Relaxed structures from a DFT study of an O vacancy near the interface of amorphous Al2O3 on bixbyite In2O3(001)

They can include metastable forms and reference structures, such as a clean host or a free molecule. Learned potentials proposed many of the starting structures, and made any amorphous part.

A reaction's end (Al44H2In48O137), relaxed in r2SCAN:
231
Lattice="10.1571 0 0 0 10.1571 0 0 0 26.5713" pbc="T T T"
O 6.521 4.055 0.082
O 1.967 4.489 0.275
O 3.889 9.458 0.324
In 2.677 7.774 0.974
In 7.879 2.691 1.125
In 0.097 4.944 1.118
In 0.214 9.829 1.073
In 7.619 7.748 1.156
In 5.294 0.56 1.251
In 2.717 2.773 1.254
In 5.372 5.43 1.282
O 9.318 1.242 2.073
O 1.212 6.444 2.13
O 6.317 9.091 2.122
O 4.218 4.019 2.213
O 4.017 6.787 2.324
O 1.728 9.174 2.397
O 3.67 1.325 2.533
O 8.736 4.131 2.478
O 6.81 6.339 2.523
O 9.086 8.659 2.456
O 6.509 1.741 2.605
O 1.368 3.64 2.674
In 7.83 0.12 3.329
In 2.667 5.247 3.326
In 9.979 2.674 3.692
In 0.483 7.759 3.659
In 5.519 7.765 3.678
In 4.928 2.671 3.769
In 2.666 0.155 3.997
In 7.796 5.224 4.071
O 1.353 1.702 4.822
O 6.448 3.679 4.822
O 9.104 6.813 4.798
O 3.997 8.727 4.753
O 8.745 1.269 4.86
O 3.662 4.139 4.893
O 1.73 6.357 4.879
O 6.787 9.195 4.85
O 6.317 6.441 5.228
O 1.244 9.111 5.2
O 4.1 1.337 5.27
O 9.212 4.03 5.256
In 0.152 0.491 6.222
In 2.684 2.708 6.22
In 7.777 2.695 6.229
In 5.217 4.91 6.235
In 0.156 5.588 6.226
In 2.668 7.785 6.22
In 7.75 7.78 6.21
In 5.224 9.969 6.214
O 6.334 1.363 7.185
O 1.267 4.052 7.201
O 4.102 6.452 7.2
O 9.181 9.119 7.184
O 1.712 1.283 7.578
O 9.107 1.724 7.638
O 6.792 4.13 7.554
O 8.727 6.362 7.554
O 6.408 8.746 7.631
O 3.636 9.215 7.553
O 4.018 3.672 7.663
O 1.335 6.829 7.656
In 7.75 0.162 8.398
In 2.685 5.254 8.417
In 0.495 2.701 8.744
In 5.567 2.713 8.754
In 4.853 7.807 8.757
In 9.938 7.792 8.757
In 2.668 0.176 9.104
In 7.758 5.25 9.08
O 4.017 1.752 9.922
O 9.118 3.673 9.854
O 6.4 6.83 9.872
O 1.3 8.777 9.916
O 6.789 1.277 9.951
O 1.723 4.14 9.977
O 3.619 6.387 9.979
O 8.701 9.223 9.965
O 6.368 4.061 10.319
O 9.166 6.451 10.343
O 4.068 9.166 10.348
O 1.244 1.377 10.379
In 7.799 2.69 11.242
In 0.16 4.91 11.24
In 5.203 0.563 11.297
In 2.689 2.713 11.307
In 5.23 5.603 11.259
In 2.635 7.829 11.283
In 7.709 7.79 11.279
In 0.094 10.002 11.309
O 4.133 4.062 12.206
O 6.256 9.156 12.254
O 9.187 1.358 12.431
O 1.188 6.449 12.36
O 8.805 4.094 12.596
O 6.454 1.843 12.676
O 6.739 6.369 12.708
O 3.971 6.907 12.689
O 9.035 8.755 12.691
O 3.665 1.366 12.847
O 1.406 3.677 12.764
O 1.628 9.182 12.757
In 2.702 5.311 13.375
In 7.659 0.131 13.455
In 4.942 2.826 13.838
In 0.317 7.73 13.828
In 5.414 7.861 13.817
In 10.044 2.757 13.852
In 7.922 5.221 14.065
In 2.618 0.146 14.191
O 3.942 4.498 14.839
O 6.928 8.941 14.928
O 8.891 6.846 14.978
O 4.098 9.09 15.048
O 1.156 1.471 15.068
O 6.72 3.672 15.119
O 5.827 1.288 15.236
O 8.692 1.128 15.256
O 1.964 6.366 15.268
O 9.363 4.093 15.38
O 6.191 6.359 15.501
O 0.717 8.901 15.603
Al 7.272 2.072 15.786
Al 7.503 7.57 15.78
Al 0.038 0.369 15.977
Al 4.802 0.171 16.121
Al 6.054 4.814 16.324
Al 3.06 5.026 16.288
O 3.409 1.232 16.36
O 1.656 3.908 16.423
Al 1.543 7.425 16.646
Al 0.089 4.781 16.735
Al 1.974 2.136 16.765
H 8.482 9.789 17.008
O 4.666 4.122 17.146
O 7.535 4.944 17.437
O 0.161 6.497 17.448
O 0.636 1.089 17.513
O 7.393 7.77 17.507
O 7.315 2.077 17.56
O 2.871 6.187 17.63
H 8.953 9.736 17.59
O 5.607 9.849 17.61
O 1.549 8.585 18.022
O 9.801 3.912 18.321
Al 8.037 3.483 18.401
O 2.475 2.788 18.485
Al 4.205 3.184 18.548
Al 7.806 6.379 18.471
Al 5.926 8.267 18.64
Al 6.536 0.801 18.738
Al 0.284 7.661 19.032
O 4.195 7.942 19.077
Al 0.78 0.629 19.243
Al 2.711 8.761 19.34
O 5.048 1.804 19.383
Al 1.108 3.552 19.375
Al 3.328 6.154 19.376
O 6.311 6.566 19.374
O 9.813 9.391 19.633
O 2.51 0.292 19.739
O 6.963 3.856 19.717
O 4.325 4.556 19.654
O 9.027 6.771 19.702
O 6.822 9.402 19.666
O 7.774 1.408 20.041
O 0.325 2.122 20.139
O 1.885 4.927 20.184
O 1.783 7.381 20.151
Al 6.018 5.237 20.531
Al 8.276 9.759 20.691
Al 3.957 1.021 20.78
Al 6.513 2.525 20.922
O 4.092 6.295 21.162
Al 3.72 4.236 21.423
Al 9.264 2.216 21.529
O 3.11 2.481 21.488
Al 8.582 6.706 21.455
O 5.547 1.202 21.737
Al 1.683 6.125 21.677
O 3.726 9.475 21.744
O 5.459 3.937 21.766
O 7.284 5.618 21.763
O 7.909 8.325 21.843
O 9.199 0.49 22.01
O 7.769 2.904 22.109
O 10.092 6.05 22.097
Al 3.995 7.72 22.23
O 0.159 3.354 22.436
O 2.488 4.662 22.646
Al 1.829 2.838 22.801
O 2.371 7.381 22.819
O 1.505 0.966 22.931
Al 6.956 4.197 23.108
Al 2.936 10.14 23.193
Al 0.021 0.066 23.419
Al 6.952 8.277 23.39
Al 5.745 1.168 23.49
Al 10.014 4.86 23.477
O 5.235 7.71 23.477
O 0.107 8.557 23.948
O 6.912 10.006 23.987
O 4.113 0.912 24.097
O 6.168 2.72 24.15
O 8.452 4.62 24.181
O 6.14 5.365 24.169
O 7.966 7.318 24.43
Al 1.751 7.696 24.549
O 1.594 3.2 24.561
O 0.877 5.87 24.584
O 2.51 9.335 24.64
O 9.501 1.06 24.772
Al 4.846 6.311 24.909
Al 2.344 4.893 25.193
O 4.113 4.551 25.273
Al 7.494 5.734 25.306
Al 7.942 0.351 25.387
O 3.146 6.779 25.404
Al 9.454 7.743 25.404
Al 0.473 2.258 25.585
Al 5.289 3.258 25.582
Al 3.241 0.467 25.748
O 6.023 6.717 26.282
O 0.897 8.061 26.305
O 8.617 9.133 26.29
O 4.237 1.998 26.415
O 1.616 1.174 26.491
O 6.943 1.19 26.495
O 8.803 6.324 26.55
O 9.593 3.232 26.555

A reaction's end (Al44H2In48O137), relaxed in r2SCAN:
231
Lattice="10.1571 0 0 0 10.1571 0 0 0 26.5713" pbc="T T T"
O 6.525 4.067 0.076
O 1.968 4.498 0.271
O 3.891 9.467 0.319
In 2.678 7.785 0.969
In 7.881 2.702 1.121
In 0.098 4.954 1.114
In 0.215 9.839 1.069
In 5.295 0.571 1.247
In 2.719 2.783 1.249
In 7.619 7.757 1.152
In 5.372 5.44 1.278
O 9.319 1.252 2.068
O 1.212 6.454 2.126
O 6.318 9.101 2.118
O 4.219 4.028 2.209
O 4.017 6.797 2.32
O 1.729 9.184 2.393
O 3.671 1.335 2.529
O 8.737 4.141 2.474
O 6.81 6.348 2.519
O 9.086 8.669 2.452
O 6.51 1.751 2.602
O 1.369 3.65 2.67
In 7.83 0.13 3.325
In 2.667 5.257 3.321
In 9.98 2.684 3.688
In 0.484 7.769 3.655
In 5.519 7.775 3.674
In 4.928 2.681 3.765
In 2.666 0.165 3.993
In 7.797 5.234 4.067
O 3.998 8.737 4.75
O 1.354 1.712 4.819
O 6.449 3.689 4.818
O 9.104 6.823 4.794
O 6.787 9.206 4.846
O 8.746 1.279 4.856
O 3.663 4.149 4.888
O 1.73 6.368 4.875
O 6.317 6.451 5.223
O 1.245 9.121 5.196
O 4.1 1.348 5.266
O 9.213 4.04 5.252
In 0.153 0.502 6.218
In 2.684 2.719 6.216
In 7.777 2.706 6.225
In 5.217 4.92 6.231
In 0.156 5.599 6.222
In 2.668 7.795 6.216
In 7.751 7.791 6.206
In 5.224 9.979 6.21
O 6.335 1.374 7.181
O 1.267 4.062 7.197
O 4.103 6.463 7.197
O 9.181 9.129 7.18
O 6.793 4.141 7.55
O 3.636 9.226 7.549
O 1.712 1.294 7.574
O 9.107 1.735 7.634
O 8.727 6.373 7.55
O 6.408 8.757 7.627
O 4.018 3.683 7.658
O 1.335 6.841 7.653
In 7.751 0.173 8.393
In 2.685 5.266 8.413
In 0.495 2.712 8.74
In 5.568 2.724 8.749
In 4.853 7.819 8.754
In 9.938 7.803 8.753
In 2.668 0.188 9.101
In 7.758 5.261 9.076
O 9.118 3.683 9.85
O 6.79 1.289 9.947
O 4.018 1.764 9.917
O 6.399 6.841 9.869
O 1.299 8.789 9.914
O 1.722 4.152 9.972
O 3.618 6.399 9.975
O 8.701 9.234 9.961
O 6.368 4.072 10.316
O 9.164 6.462 10.339
O 4.067 9.178 10.345
O 1.244 1.388 10.376
In 7.799 2.7 11.238
In 0.159 4.921 11.236
In 5.205 0.576 11.292
In 2.69 2.726 11.301
In 5.229 5.615 11.255
In 2.634 7.84 11.28
In 7.708 7.801 11.277
In 0.094 10.013 11.306
O 4.132 4.075 12.202
O 6.256 9.167 12.248
O 9.188 1.368 12.428
O 1.186 6.46 12.355
O 8.806 4.103 12.591
O 6.455 1.856 12.674
O 6.734 6.378 12.708
O 3.968 6.918 12.686
O 9.035 8.765 12.687
O 3.669 1.382 12.838
O 1.406 3.687 12.76
O 1.626 9.192 12.761
In 2.697 5.322 13.372
In 7.659 0.141 13.453
In 4.943 2.842 13.835
In 10.045 2.765 13.849
In 0.315 7.738 13.826
In 5.41 7.872 13.812
In 7.918 5.224 14.059
In 2.627 0.165 14.18
O 3.932 4.508 14.836
O 6.921 8.95 14.916
O 8.885 6.848 14.964
O 4.096 9.104 15.043
O 1.157 1.473 15.064
O 6.715 3.687 15.118
O 5.824 1.301 15.234
O 8.691 1.139 15.253
O 1.952 6.379 15.268
O 9.359 4.095 15.377
O 6.185 6.379 15.515
O 0.675 8.898 15.619
Al 7.271 2.083 15.784
Al 7.506 7.584 15.767
Al 0.033 0.377 15.968
Al 4.801 0.181 16.12
Al 6.058 4.829 16.33
Al 3.053 5.035 16.286
O 3.408 1.241 16.362
O 1.651 3.914 16.419
Al 0.083 4.785 16.735
Al 1.52 7.429 16.651
Al 1.97 2.141 16.766
O 4.665 4.136 17.143
O 7.548 4.961 17.431
H 8.461 9.527 17.351
H 8.72 0.053 17.521
O 0.627 1.092 17.511
O 0.143 6.5 17.453
O 7.44 7.806 17.499
O 7.306 2.1 17.557
O 2.857 6.192 17.629
O 5.607 9.854 17.608
O 1.545 8.593 18.024
O 9.8 3.916 18.323
Al 8.034 3.499 18.401
O 2.474 2.797 18.482
Al 4.204 3.193 18.541
Al 7.834 6.399 18.458
Al 5.931 8.278 18.638
Al 6.54 0.81 18.733
Al 0.285 7.684 19.048
O 4.2 7.947 19.067
Al 0.781 0.629 19.245
O 6.325 6.579 19.346
Al 2.718 8.77 19.334
O 5.049 1.813 19.378
Al 1.108 3.558 19.376
Al 3.323 6.163 19.373
O 4.321 4.566 19.648
O 2.517 0.301 19.732
O 6.957 3.873 19.711
O 9.033 6.786 19.709
O 6.824 9.412 19.667
O 9.835 9.394 19.675
O 7.778 1.421 20.033
O 0.329 2.126 20.141
O 1.884 4.934 20.186
O 1.797 7.385 20.15
Al 6.012 5.26 20.52
Al 8.28 9.769 20.695
Al 3.961 1.03 20.775
Al 6.514 2.54 20.915
O 4.117 6.305 21.155
Al 3.724 4.243 21.419
Al 9.266 2.227 21.527
O 3.112 2.489 21.485
Al 8.581 6.72 21.458
O 5.551 1.214 21.731
Al 1.679 6.13 21.678
O 3.73 9.483 21.74
O 5.46 3.949 21.76
O 7.277 5.637 21.756
O 7.908 8.337 21.846
O 9.189 0.507 22.019
O 7.771 2.923 22.099
O 10.09 6.06 22.098
Al 4 7.728 22.225
O 0.162 3.365 22.434
O 2.494 4.671 22.643
Al 1.831 2.847 22.797
O 2.376 7.385 22.814
O 1.505 0.975 22.927
Al 6.952 4.212 23.099
Al 2.938 10.149 23.187
Al 0.021 0.076 23.417
Al 6.951 8.288 23.391
Al 5.746 1.179 23.484
Al 10.013 4.868 23.476
O 5.234 7.722 23.478
O 0.109 8.566 23.944
O 6.911 10.017 23.987
O 4.113 0.923 24.091
O 6.169 2.732 24.144
O 8.449 4.631 24.176
O 6.139 5.377 24.165
O 7.966 7.328 24.428
Al 1.754 7.705 24.544
O 1.598 3.208 24.557
O 0.879 5.877 24.581
O 2.513 9.344 24.634
O 9.504 1.069 24.773
Al 4.847 6.324 24.905
Al 2.346 4.902 25.19
O 4.115 4.562 25.272
Al 7.493 5.742 25.303
Al 7.943 0.362 25.385
O 3.146 6.789 25.402
Al 9.455 7.753 25.4
Al 0.476 2.268 25.582
Al 5.292 3.268 25.577
Al 3.243 0.477 25.742
O 6.023 6.728 26.28
O 0.897 8.071 26.301
O 8.617 9.142 26.287
O 4.24 2.007 26.411
O 1.619 1.184 26.487
O 6.944 1.202 26.492
O 8.804 6.333 26.546
O 9.595 3.243 26.55

A reaction's end (Al44H2In48O137), relaxed in r2SCAN:
231
Lattice="10.1571 0 0 0 10.1571 0 0 0 26.5713" pbc="T T T"
O 6.471 4.031 0.118
O 1.951 4.524 0.263
O 3.862 9.479 0.344
In 2.661 7.779 0.944
In 7.858 2.696 1.113
In 0.074 4.966 1.082
In 7.584 7.761 1.132
In 0.195 9.835 1.051
In 5.276 0.581 1.244
In 2.692 2.797 1.228
In 5.34 5.442 1.258
O 9.306 1.247 2.084
O 1.188 6.449 2.134
O 6.297 9.106 2.127
O 4.189 4.044 2.222
O 3.994 6.806 2.326
O 1.707 9.187 2.403
O 3.651 1.352 2.539
O 8.724 4.142 2.479
O 6.782 6.35 2.52
O 9.061 8.666 2.458
O 6.493 1.75 2.619
O 1.357 3.648 2.673
In 7.82 0.132 3.318
In 2.646 5.26 3.311
In 0.474 7.78 3.644
In 9.965 2.687 3.677
In 5.509 7.776 3.666
In 4.91 2.694 3.759
In 2.653 0.172 3.986
In 7.788 5.243 4.058
O 3.997 8.746 4.749
O 1.344 1.725 4.827
O 6.438 3.697 4.821
O 9.101 6.83 4.796
O 6.784 9.209 4.848
O 8.735 1.287 4.861
O 3.653 4.16 4.899
O 1.727 6.379 4.874
O 6.316 6.46 5.231
O 1.243 9.131 5.203
O 4.092 1.355 5.271
O 9.206 4.052 5.255
In 0.152 0.52 6.221
In 2.683 2.729 6.222
In 7.776 2.719 6.227
In 5.218 4.922 6.236
In 0.157 5.609 6.219
In 2.67 7.802 6.212
In 7.753 7.803 6.207
In 5.227 9.991 6.205
O 6.336 1.388 7.177
O 1.27 4.075 7.199
O 4.101 6.468 7.19
O 9.182 9.146 7.171
O 8.734 6.389 7.544
O 3.641 9.232 7.537
O 1.718 1.306 7.577
O 9.118 1.755 7.638
O 6.803 4.155 7.551
O 1.339 6.845 7.643
O 6.412 8.778 7.62
O 4.027 3.689 7.666
In 7.754 0.196 8.403
In 2.689 5.274 8.432
In 0.505 2.731 8.762
In 5.578 2.738 8.774
In 4.865 7.824 8.75
In 9.957 7.819 8.756
In 2.687 0.198 9.103
In 7.776 5.282 9.086
O 6.426 6.864 9.832
O 6.798 1.319 9.941
O 4.025 1.767 9.92
O 9.125 3.702 9.86
O 1.338 8.791 9.886
O 8.733 9.251 9.932
O 1.722 4.161 9.972
O 3.641 6.418 9.961
O 6.381 4.104 10.298
O 9.203 6.475 10.318
O 4.1 9.19 10.313
O 1.268 1.396 10.352
In 5.204 0.574 11.327
In 2.697 2.72 11.338
In 7.795 2.755 11.274
In 0.15 4.925 11.288
In 5.274 5.652 11.285
In 7.737 7.838 11.272
In 2.695 7.86 11.302
In 0.134 10.029 11.305
O 4.156 4.074 12.146
O 6.296 9.181 12.232
O 9.187 1.408 12.339
O 1.236 6.476 12.335
O 6.438 1.864 12.642
O 8.759 4.179 12.637
O 6.845 6.418 12.607
O 9.106 8.796 12.649
O 1.372 3.698 12.727
O 4.057 6.92 12.674
O 1.697 9.223 12.67
O 3.652 1.346 12.839
In 7.686 0.176 13.429
In 2.751 5.314 13.353
In 0.395 7.768 13.814
In 4.957 2.787 13.862
In 9.991 2.799 13.884
In 5.545 7.785 13.94
In 7.921 5.389 14.179
In 2.594 0.104 14.27
O 3.864 4.304 14.771
O 7.019 8.996 14.885
O 1.098 1.483 15.025
O 8.973 7.041 15.019
O 4.168 9.057 15.016
O 8.706 1.294 15.111
O 6.773 3.639 15.127
O 5.826 1.276 15.225
O 6.127 6.167 15.213
O 2.167 6.345 15.202
O 9.43 4.256 15.323
O 1.024 8.975 15.442
Al 7.265 2.064 15.792
Al 10.147 0.307 15.96
Al 4.798 0.159 16.099
Al 7.997 8.144 16.053
O 3.356 1.175 16.217
Al 3.147 4.963 16.249
Al 6.108 4.827 16.301
O 1.716 3.876 16.392
Al 1.789 7.352 16.636
H 8.894 9.523 16.556
Al 1.959 2.104 16.715
Al 0.182 4.748 16.725
O 4.708 4.083 17.093
O 6.795 7.691 17.288
O 7.535 5.03 17.433
O 0.495 6.339 17.402
O 0.625 1.085 17.474
O 7.356 2.094 17.564
O 3.087 6.21 17.553
H 8.969 7.752 17.604
O 5.489 9.964 17.659
O 1.549 8.579 17.936
O 9.829 3.876 18.268
Al 8.055 3.568 18.356
Al 7.726 6.595 18.352
O 2.51 2.769 18.453
Al 4.227 3.222 18.542
Al 5.78 8.315 18.622
Al 6.553 0.824 18.729
Al 0.147 7.641 18.798
Al 0.721 0.63 19.204
O 4.112 7.99 19.16
Al 1.123 3.527 19.343
Al 3.341 6.192 19.347
Al 2.584 8.757 19.346
O 5.063 1.857 19.415
O 6.305 6.629 19.442
O 4.365 4.612 19.621
O 8.994 6.691 19.642
O 6.859 9.381 19.569
O 9.802 9.395 19.61
O 2.453 0.298 19.739
O 6.994 3.83 19.706
O 7.754 1.382 20.082
O 0.299 2.125 20.118
O 1.697 7.349 20.075
O 1.925 4.874 20.179
Al 6.091 5.208 20.478
Al 8.284 9.74 20.644
Al 3.904 1.042 20.761
Al 6.468 2.51 20.905
O 3.902 6.302 21.178
Al 3.672 4.294 21.387
Al 8.58 6.688 21.371
Al 9.21 2.206 21.488
O 3.077 2.509 21.477
Al 1.683 6.173 21.604
O 5.494 1.203 21.74
O 5.431 3.97 21.742
O 7.298 5.598 21.776
O 7.897 8.308 21.807
O 3.689 9.501 21.76
O 9.184 0.481 22
O 7.719 2.882 22.117
O 10.091 6.069 22.066
Al 3.938 7.746 22.211
O 0.112 3.349 22.422
O 2.447 4.676 22.675
Al 1.792 2.864 22.778
O 2.313 7.429 22.816
O 1.484 0.99 22.959
Al 6.937 4.205 23.082
Al 2.912 0.005 23.203
Al 6.937 8.27 23.339
Al 10.153 0.083 23.404
Al 9.999 4.886 23.427
O 5.21 7.691 23.443
Al 5.721 1.174 23.478
O 0.082 8.583 23.969
O 6.882 9.997 23.978
O 4.098 0.917 24.123
O 6.146 2.718 24.161
O 8.446 4.635 24.173
O 6.123 5.353 24.184
O 7.936 7.343 24.433
Al 1.723 7.716 24.526
O 1.561 3.213 24.561
O 0.83 5.902 24.596
O 2.483 9.354 24.658
O 9.469 1.06 24.78
Al 4.825 6.33 24.883
Al 2.306 4.9 25.151
O 4.083 4.576 25.283
Al 7.494 5.757 25.265
Al 7.911 0.341 25.37
O 3.124 6.81 25.402
Al 9.438 7.748 25.391
Al 0.439 2.264 25.565
Al 5.258 3.278 25.566
Al 3.219 0.479 25.747
O 6.001 6.733 26.281
O 0.868 8.083 26.332
O 8.593 9.134 26.297
O 4.213 2.016 26.428
O 1.587 1.193 26.503
O 6.936 1.169 26.515
O 9.576 3.232 26.568
O 8.778 6.33 26.55

A reaction's end (Al44In48O137), relaxed in r2SCAN:
229
Lattice="10.1571 0 0 0 10.1571 0 0 0 26.5713" pbc="T T T"
O 6.482 4.022 0.111
O 1.953 4.501 0.262
O 3.868 9.461 0.336
In 2.662 7.768 0.952
In 7.863 2.684 1.117
In 0.078 4.947 1.092
In 7.594 7.746 1.138
In 0.198 9.825 1.059
In 5.277 0.565 1.246
In 2.698 2.779 1.234
In 5.346 5.426 1.263
O 9.305 1.237 2.083
O 1.19 6.437 2.133
O 6.3 9.091 2.123
O 4.191 4.027 2.222
O 3.997 6.789 2.324
O 1.708 9.172 2.402
O 3.651 1.333 2.538
O 8.722 4.131 2.479
O 6.785 6.338 2.521
O 9.064 8.655 2.457
O 6.49 1.738 2.615
O 1.353 3.635 2.67
In 7.817 0.12 3.324
In 2.644 5.246 3.318
In 9.961 2.677 3.687
In 0.47 7.764 3.652
In 5.506 7.765 3.671
In 4.907 2.678 3.767
In 2.647 0.159 3.994
In 7.78 5.229 4.066
O 1.337 1.712 4.827
O 6.43 3.685 4.824
O 9.091 6.819 4.798
O 3.987 8.729 4.75
O 6.774 9.197 4.847
O 8.727 1.278 4.862
O 3.645 4.144 4.9
O 1.717 6.364 4.876
O 6.304 6.445 5.231
O 1.233 9.119 5.202
O 4.082 1.341 5.272
O 9.196 4.04 5.258
In 0.14 0.506 6.229
In 2.67 2.716 6.231
In 7.761 2.707 6.237
In 5.204 4.911 6.246
In 0.142 5.598 6.23
In 2.657 7.788 6.221
In 7.74 7.791 6.214
In 5.213 9.976 6.212
O 6.319 1.376 7.179
O 1.255 4.063 7.204
O 4.085 6.455 7.199
O 9.166 9.133 7.171
O 3.625 9.222 7.54
O 1.701 1.296 7.577
O 9.102 1.743 7.64
O 6.784 4.143 7.559
O 8.714 6.374 7.551
O 1.32 6.833 7.647
O 6.394 8.762 7.622
O 4.009 3.679 7.671
In 7.734 0.186 8.41
In 2.668 5.261 8.446
In 0.48 2.725 8.769
In 5.555 2.726 8.787
In 4.846 7.813 8.761
In 9.933 7.804 8.767
In 2.666 0.188 9.107
In 7.749 5.272 9.1
O 6.774 1.311 9.945
O 3.998 1.759 9.931
O 9.095 3.693 9.867
O 6.398 6.852 9.853
O 1.314 8.782 9.886
O 8.705 9.233 9.929
O 1.69 4.154 9.987
O 3.619 6.408 9.97
O 1.242 1.388 10.344
O 6.346 4.098 10.311
O 9.169 6.463 10.334
O 4.076 9.178 10.318
In 5.179 0.562 11.335
In 2.655 2.705 11.35
In 7.765 2.751 11.291
In 0.11 4.908 11.311
In 5.236 5.641 11.304
In 7.704 7.825 11.29
In 2.668 7.851 11.307
In 0.099 10.029 11.296
O 4.11 4.066 12.161
O 6.273 9.172 12.24
O 9.161 1.407 12.331
O 1.213 6.466 12.332
O 6.398 1.856 12.648
O 9.073 8.798 12.64
O 8.72 4.175 12.66
O 6.786 6.407 12.652
O 4.011 6.908 12.703
O 1.663 9.226 12.664
O 3.61 1.335 12.848
O 1.33 3.674 12.754
In 7.67 0.182 13.433
In 2.699 5.301 13.372
In 0.379 7.784 13.79
In 4.905 2.789 13.851
In 9.945 2.78 13.924
In 5.515 7.777 13.963
In 7.885 5.4 14.21
In 2.572 0.083 14.28
O 3.807 4.293 14.796
O 6.943 9.036 14.907
O 8.958 7.055 14.959
O 4.146 9.051 15.022
O 1.042 1.403 15.062
O 8.637 1.351 15.092
O 6.705 3.668 15.102
O 5.744 1.319 15.248
O 9.389 4.279 15.35
O 2.049 6.252 15.26
O 6.075 6.244 15.357
O 1.159 8.867 15.47
Al 7.202 2.091 15.773
Al 8.172 8.352 15.934
Al 10.071 0.173 16
Al 4.779 0.141 16.104
O 3.324 1.139 16.305
Al 6.039 4.812 16.301
Al 3.057 4.94 16.267
O 1.63 3.851 16.447
Al 1.685 7.404 16.603
Al 1.888 2.055 16.719
Al 0.128 4.813 16.738
O 4.646 4.087 17.108
O 7.513 4.938 17.408
O 0.223 6.524 17.395
O 7.374 7.816 17.436
O 0.575 1.039 17.501
O 7.315 2.07 17.551
O 2.908 6.159 17.598
O 5.577 9.868 17.608
O 1.577 8.58 17.989
O 9.801 3.931 18.312
Al 8.04 3.496 18.363
Al 7.785 6.412 18.365
O 2.473 2.737 18.475
Al 4.188 3.171 18.526
Al 5.927 8.278 18.585
Al 6.549 0.797 18.715
Al 0.278 7.674 18.952
O 4.198 7.939 19.067
Al 0.755 0.607 19.217
Al 1.111 3.525 19.346
Al 3.351 6.163 19.342
O 6.312 6.562 19.323
Al 2.706 8.757 19.318
O 5.053 1.811 19.384
O 4.34 4.559 19.621
O 9.015 6.764 19.619
O 6.817 9.397 19.645
O 9.82 9.367 19.642
O 2.497 0.28 19.745
O 6.977 3.834 19.7
O 7.776 1.393 20.051
O 0.314 2.109 20.127
O 1.778 7.358 20.112
O 1.908 4.883 20.186
Al 6.039 5.213 20.471
Al 8.28 9.745 20.658
Al 3.937 1.024 20.759
Al 6.494 2.51 20.898
O 4.038 6.289 21.15
Al 3.695 4.252 21.39
Al 8.576 6.699 21.367
Al 9.234 2.204 21.493
O 3.099 2.483 21.486
Al 1.685 6.133 21.628
O 5.524 1.201 21.732
O 5.445 3.947 21.744
O 7.279 5.618 21.733
O 7.908 8.308 21.817
O 3.723 9.474 21.752
O 9.184 0.482 22.006
O 10.085 6.058 22.05
O 7.744 2.895 22.102
Al 3.978 7.719 22.209
O 0.135 3.344 22.429
O 2.474 4.664 22.657
Al 1.812 2.841 22.781
O 2.352 7.383 22.807
O 1.496 0.966 22.943
Al 6.935 4.202 23.071
Al 2.93 10.142 23.189
Al 0.007 0.067 23.402
Al 9.996 4.875 23.425
Al 6.945 8.269 23.351
Al 5.733 1.168 23.474
O 5.224 7.693 23.461
O 0.099 8.562 23.955
O 6.896 9.996 23.978
O 4.107 0.905 24.11
O 6.156 2.714 24.153
O 8.443 4.634 24.157
O 6.128 5.356 24.168
O 7.948 7.336 24.433
Al 1.74 7.694 24.522
O 1.59 3.187 24.56
O 0.851 5.875 24.573
O 2.5 9.332 24.641
O 9.484 1.048 24.775
Al 4.833 6.318 24.889
Al 2.321 4.881 25.16
O 4.098 4.559 25.283
Al 7.495 5.75 25.265
Al 7.923 0.339 25.373
O 3.131 6.787 25.403
Al 9.447 7.744 25.393
Al 0.455 2.252 25.566
Al 5.269 3.257 25.569
Al 3.226 0.461 25.74
O 6.011 6.715 26.28
O 0.879 8.067 26.318
O 8.604 9.128 26.296
O 4.219 1.998 26.422
O 1.595 1.173 26.498
O 6.938 1.165 26.508
O 8.788 6.32 26.545
O 9.581 3.221 26.558
